Relaxed point defects in Al2Si2O7 (C2/c)

Each is one defect in a periodic cell, named by the atoms that it adds and removes. Nearby atoms may have rearranged, and its site needn't be the most stable one. Unless it was free, the lattice is the bulk crystal's, which may come from another functional.

One O vacancy (Al20O69Si20), relaxed in HSE06:
109
Lattice="-10.4097 3.825 -0.0062 6.9196 3.825 -8.7426 -6.9601 -3.825 -8.751" pbc="T T T"
Al -1.325 0.553 -17.305
Si -5.838 1.89 -15.703
O -4.361 1.355 -15.296
Si -9.825 1.875 -14.919
Si -2.865 1.851 -14.92
O 0.228 2.018 -14.281
O -6.703 2.067 -14.304
O -9.845 3.203 -14.052
O -2.867 3.19 -14.063
O -2.143 0.665 -14.038
O -5.59 4.556 -14.035
Al -0.479 0.549 -13.302
Al -7.427 0.577 -13.333
Al -3.907 4.383 -13.328
Al -3.044 -0.589 -12.92
Al -6.506 3.27 -12.939
O -8.324 -0.706 -12.215
O -1.378 -0.708 -12.184
O -11.048 0.595 -12.191
O -4.083 0.592 -12.181
O -4.833 3.117 -12.227
O -7.563 4.453 -12.22
O -14.163 1.761 -11.957
O -7.227 1.779 -11.975
O -0.307 1.765 -11.943
Si -11.062 1.923 -11.32
Si -4.118 1.932 -11.332
Si 2.809 1.962 -11.349
O -6.096 -1.395 -10.962
O -9.565 2.415 -10.937
O -2.632 2.438 -10.924
O 4.301 2.454 -10.947
Si -8.064 1.937 -10.559
Si -4.623 5.76 -10.559
Si -4.612 -1.901 -10.546
Si -1.144 1.937 -10.526
O -8.421 -2.061 -9.925
O -11.886 1.77 -9.895
O -4.972 1.765 -9.926
O 1.971 1.786 -9.93
O -1.503 5.592 -9.909
O -10.78 -0.681 -9.668
O -3.894 -0.714 -9.659
O -15.06 0.595 -9.688
O -8.05 0.601 -9.697
O -1.17 0.605 -9.661
O -0.408 3.13 -9.662
O -7.35 3.154 -9.718
O -4.65 4.415 -9.715
O 2.319 4.444 -9.679
O -3.89 6.937 -9.67
Al -9.101 -0.581 -8.957
Al -5.699 3.245 -8.967
Al 1.268 3.263 -8.95
Al -2.226 -0.573 -8.935
Al -4.829 0.552 -8.559
Al -8.228 4.406 -8.568
Al -11.618 0.604 -8.504
Al -1.301 4.394 -8.545
O -6.559 4.535 -7.861
O -6.579 -3.165 -7.823
O -12.671 -0.585 -7.79
O -5.859 -0.643 -7.814
O -9.903 0.691 -7.801
O -3.154 0.704 -7.837
O -9.134 3.174 -7.752
O -2.355 3.218 -7.817
O 4.586 3.22 -7.798
O 0.378 4.544 -7.842
O -8.939 -1.796 -7.588
O -5.662 1.99 -7.63
O 1.428 2.039 -7.591
O -12.389 2.076 -7.561
O -2.014 5.868 -7.574
Si -5.847 -1.977 -6.95
Si -2.407 1.881 -6.961
Si -5.844 5.703 -6.959
Si -9.056 1.826 -6.895
O -14.751 1.363 -6.591
O -0.917 1.371 -6.563
O -4.355 5.199 -6.56
Si -6.593 1.823 -6.248
Si -13.273 1.897 -6.173
Si 0.578 1.878 -6.178
O -3.277 2.064 -5.566
O -9.991 1.992 -5.516
O -6.691 5.859 -5.545
O -6.518 3.17 -5.391
O -2.963 -0.583 -5.331
O -5.746 0.688 -5.343
O 0.557 3.228 -5.344
O -9.107 4.54 -5.28
O -2.138 4.511 -5.295
Al -4.033 0.601 -4.62
Al -7.434 4.398 -4.582
Al -6.545 -0.58 -4.179
Al -9.959 3.243 -4.176
Al -3.039 3.246 -4.184
O -4.868 -0.676 -3.473
O -7.578 0.61 -3.433
O -0.614 0.585 -3.438
O -8.305 3.148 -3.428
O -10.689 1.77 -3.222
O -3.773 1.778 -3.225
Si -7.575 1.947 -2.573
Si -0.63 1.927 -2.596
O -6.082 2.442 -2.176
Si -4.58 1.959 -1.79
Al -9.138 3.238 -0.203
